Relaxed structures from a DFT study of Al at the Σ13 (510)[001] symmetric tilt grain boundary in bcc Mo

They can include metastable forms and reference structures, such as a clean host or a free molecule. Learned potentials proposed many of the starting structures, and made any amorphous part.

A bicrystal and its third vector (AlMo125), relaxed in r2SCAN:
126
Lattice="4.7262 8.0329 -0.0067 -4.7262 8.0329 -0.008 0.0038 -0.0241 26.3837" pbc="T T T"
Mo -3.15 6.826 -0.002
Mo 0.001 6.82 0.002
Mo 3.152 6.82 0.01
Mo -3.149 9.973 -0.008
Mo 0.002 9.971 -0.001
Mo 3.151 9.971 -0.001
Mo 0.003 3.776 1.271
Mo -1.575 11.809 1.271
Mo 1.577 11.813 1.27
Mo 0.002 0.577 1.608
Mo -1.574 8.609 1.608
Mo 1.577 8.613 1.61
Mo -1.573 5.627 2.205
Mo 1.577 5.628 2.194
Mo 0.001 13.66 2.198
Mo -3.149 10.495 2.975
Mo 0.003 10.491 2.978
Mo 3.151 10.491 2.978
Mo -3.149 7.411 3.457
Mo 0.001 7.411 3.461
Mo 3.153 7.411 3.469
Mo 0.004 4.346 4.176
Mo -1.576 12.379 4.176
Mo 1.577 12.38 4.177
Mo 0.003 1.227 4.742
Mo -1.576 9.26 4.742
Mo 1.577 9.259 4.746
Mo -1.572 6.182 5.343
Mo 1.577 6.181 5.327
Mo 0 14.215 5.336
Mo -1.573 3.085 6.002
Mo 1.577 3.095 6.012
Mo 0.001 11.118 5.995
Mo -3.149 8.038 6.585
Mo 0 8.036 6.605
Mo 3.154 8.036 6.605
Mo 0.002 4.946 7.204
Mo -1.575 12.979 7.203
Mo 1.577 12.98 7.212
Mo 0.002 1.848 7.86
Mo -1.575 9.881 7.86
Mo 1.577 9.885 7.875
Mo 1.577 6.804 8.438
Mo 0.008 14.844 8.449
Mo -1.58 6.811 8.456
Mo -1.576 3.687 9.035
Mo 0.003 11.72 9.028
Mo 1.577 3.685 9.095
Mo -3.149 8.642 9.736
Mo 0.001 8.667 9.745
Mo 3.154 8.668 9.745
Mo -3.149 5.55 10.233
Mo -0.022 5.605 10.195
Mo 3.175 5.606 10.202
Mo 0 2.37 10.975
Mo -1.574 10.403 10.975
Mo 1.576 10.424 11.017
Mo -1.583 7.435 11.597
Mo 1.578 7.419 11.57
Mo 0.013 15.468 11.59
Al 1.576 4.318 11.838
Mo -1.537 4.212 11.943
Mo -0.04 12.246 11.935
Mo -3.146 6.048 13.195
Mo 0.01 6.076 13.181
Mo 3.15 6.077 13.189
Mo -3.146 9.173 13.176
Mo 0.005 9.228 13.221
Mo 3.156 9.229 13.221
Mo 1.585 4.176 14.397
Mo -1.577 4.222 14.467
Mo 0.022 12.254 14.46
Mo -1.575 7.416 14.799
Mo 1.582 7.406 14.788
Mo 0.013 15.449 14.792
Mo 0.01 2.365 15.378
Mo -1.567 10.398 15.377
Mo 1.584 10.391 15.383
Mo 0.022 5.511 16.146
Mo -3.143 5.537 16.177
Mo 3.146 5.51 16.153
Mo -3.143 8.619 16.64
Mo 0.009 8.602 16.641
Mo 3.157 8.602 16.641
Mo 1.584 3.64 17.349
Mo -1.567 3.64 17.364
Mo 0.008 11.673 17.357
Mo -1.565 6.761 17.932
Mo 1.583 6.755 17.92
Mo 0.006 14.794 17.925
Mo 0.009 1.802 18.516
Mo -1.568 9.835 18.516
Mo 1.584 9.834 18.516
Mo 0.009 4.899 19.171
Mo -1.567 12.932 19.17
Mo 1.584 12.932 19.177
Mo -3.143 7.983 19.774
Mo 0.009 7.985 19.782
Mo 3.159 7.985 19.782
Mo -1.567 3.038 20.396
Mo 1.584 3.035 20.389
Mo 0.008 11.071 20.389
Mo 1.584 6.132 21.048
Mo 0.008 14.168 21.05
Mo -1.567 6.135 21.056
Mo 0.008 1.178 21.641
Mo -1.567 9.211 21.641
Mo 1.584 9.21 21.64
Mo 0.008 4.298 22.206
Mo -1.567 12.331 22.207
Mo 1.584 12.33 22.206
Mo -3.142 7.362 22.932
Mo 0.009 7.361 22.924
Mo 3.159 7.361 22.932
Mo -3.142 10.444 23.396
Mo 0.009 10.442 23.404
Mo 3.159 10.442 23.404
Mo -1.566 5.579 24.193
Mo 1.584 5.579 24.189
Mo 0.008 13.612 24.187
Mo 0.008 0.529 24.777
Mo -1.566 8.562 24.777
Mo 1.584 8.559 24.777
Mo 0.009 3.729 25.114
Mo -1.567 11.762 25.114
Mo 1.584 11.76 25.111

A bicrystal and its third vector (Mo126), relaxed in r2SCAN:
126
Lattice="4.7262 8.0329 0 -4.7262 8.0329 0 0 0 26.4102" pbc="T T T"
Mo -3.151 6.821 0
Mo 0 6.821 0
Mo 3.151 6.821 0
Mo -3.151 9.971 0
Mo 0 9.971 0
Mo 3.151 9.971 0
Mo 0 3.777 1.271
Mo -1.575 11.81 1.271
Mo 1.575 11.81 1.271
Mo 0 0.576 1.608
Mo -1.575 8.609 1.608
Mo 1.575 8.609 1.608
Mo -1.575 5.627 2.198
Mo 1.575 5.627 2.198
Mo 0 13.66 2.198
Mo -3.151 10.49 2.98
Mo 0 10.49 2.98
Mo 3.151 10.49 2.98
Mo -3.151 7.409 3.461
Mo 0 7.409 3.461
Mo 3.151 7.409 3.461
Mo 0 4.346 4.177
Mo -1.575 12.379 4.177
Mo 1.575 12.379 4.177
Mo 0 1.226 4.744
Mo -1.575 9.259 4.744
Mo 1.575 9.259 4.744
Mo -1.575 6.183 5.335
Mo 1.575 6.183 5.335
Mo 0 14.216 5.335
Mo -1.575 3.085 5.995
Mo 1.575 3.085 5.995
Mo 0 11.118 5.995
Mo -3.151 8.033 6.603
Mo 0 8.033 6.603
Mo 3.151 8.033 6.603
Mo 0 4.948 7.21
Mo -1.575 12.981 7.21
Mo 1.575 12.981 7.21
Mo 0 1.85 7.87
Mo -1.575 9.883 7.87
Mo 1.575 9.883 7.87
Mo -1.575 6.807 8.461
Mo 1.575 6.807 8.461
Mo 0 14.84 8.461
Mo -1.575 3.687 9.028
Mo 1.575 3.687 9.028
Mo 0 11.72 9.028
Mo -3.151 8.657 9.744
Mo 0 8.657 9.744
Mo 3.151 8.657 9.744
Mo -3.151 5.576 10.225
Mo 0 5.576 10.225
Mo 3.151 5.576 10.225
Mo 0 2.406 11.007
Mo -1.575 10.439 11.007
Mo 1.575 10.439 11.007
Mo -1.575 7.457 11.597
Mo 1.575 7.457 11.597
Mo 0 15.49 11.597
Mo -1.575 4.256 11.935
Mo 1.575 4.256 11.935
Mo 0 12.289 11.935
Mo -3.151 6.095 13.205
Mo 0 6.095 13.205
Mo 3.151 6.095 13.205
Mo -3.151 9.245 13.205
Mo 0 9.245 13.205
Mo 3.151 9.245 13.205
Mo -1.575 4.256 14.476
Mo 1.575 4.256 14.476
Mo 0 12.289 14.476
Mo -1.575 7.457 14.813
Mo 1.575 7.457 14.813
Mo 0 15.49 14.813
Mo 0 2.406 15.403
Mo -1.575 10.439 15.403
Mo 1.575 10.439 15.403
Mo -3.151 5.576 16.185
Mo 0 5.576 16.185
Mo 3.151 5.576 16.185
Mo -3.151 8.657 16.667
Mo 0 8.657 16.667
Mo 3.151 8.657 16.667
Mo -1.575 3.687 17.382
Mo 1.575 3.687 17.382
Mo 0 11.72 17.382
Mo -1.575 6.807 17.949
Mo 1.575 6.807 17.949
Mo 0 14.84 17.949
Mo 0 1.85 18.541
Mo -1.575 9.883 18.541
Mo 1.575 9.883 18.541
Mo 0 4.948 19.2
Mo -1.575 12.981 19.2
Mo 1.575 12.981 19.2
Mo -3.151 8.033 19.808
Mo 0 8.033 19.808
Mo 3.151 8.033 19.808
Mo -1.575 3.085 20.415
Mo 1.575 3.085 20.415
Mo 0 11.118 20.415
Mo -1.575 6.183 21.075
Mo 1.575 6.183 21.075
Mo 0 14.216 21.075
Mo 0 1.226 21.666
Mo -1.575 9.259 21.666
Mo 1.575 9.259 21.666
Mo 0 4.346 22.234
Mo -1.575 12.379 22.234
Mo 1.575 12.379 22.234
Mo -3.151 7.409 22.949
Mo 0 7.409 22.949
Mo 3.151 7.409 22.949
Mo -3.151 10.49 23.43
Mo 0 10.49 23.43
Mo 3.151 10.49 23.43
Mo -1.575 5.627 24.212
Mo 1.575 5.627 24.212
Mo 0 13.66 24.212
Mo 0 0.576 24.802
Mo -1.575 8.609 24.802
Mo 1.575 8.609 24.802
Mo 0 3.777 25.14
Mo -1.575 11.81 25.14
Mo 1.575 11.81 25.14

A bicrystal and its third vector (Mo42), relaxed in r2SCAN:
{"group": "Cmcm", "cell": {"a": 3.151, "b": 16.066, "c": 26.41}, "sites": [["Mo", "4b", 0, 0.5, 0], ["Mo", "4c", 0, 0.3793, 0.25], ["Mo", "4c", 0, 0.4246, 0.75], ["Mo", "8f", 0, 0.0359, 0.6891], ["Mo", "8f", 0, 0.0763, 0.5704], ["Mo", "8f", 0, 0.1152, 0.048], ["Mo", "8f", 0, 0.1497, 0.1668], ["Mo", "8f", 0, 0.2351, 0.7019], ["Mo", "8f", 0, 0.2705, 0.5919], ["Mo", "8f", 0, 0.308, 0.023], ["Mo", "8f", 0, 0.3471, 0.1372], ["Mo", "8f", 0, 0.4612, 0.6189]]}
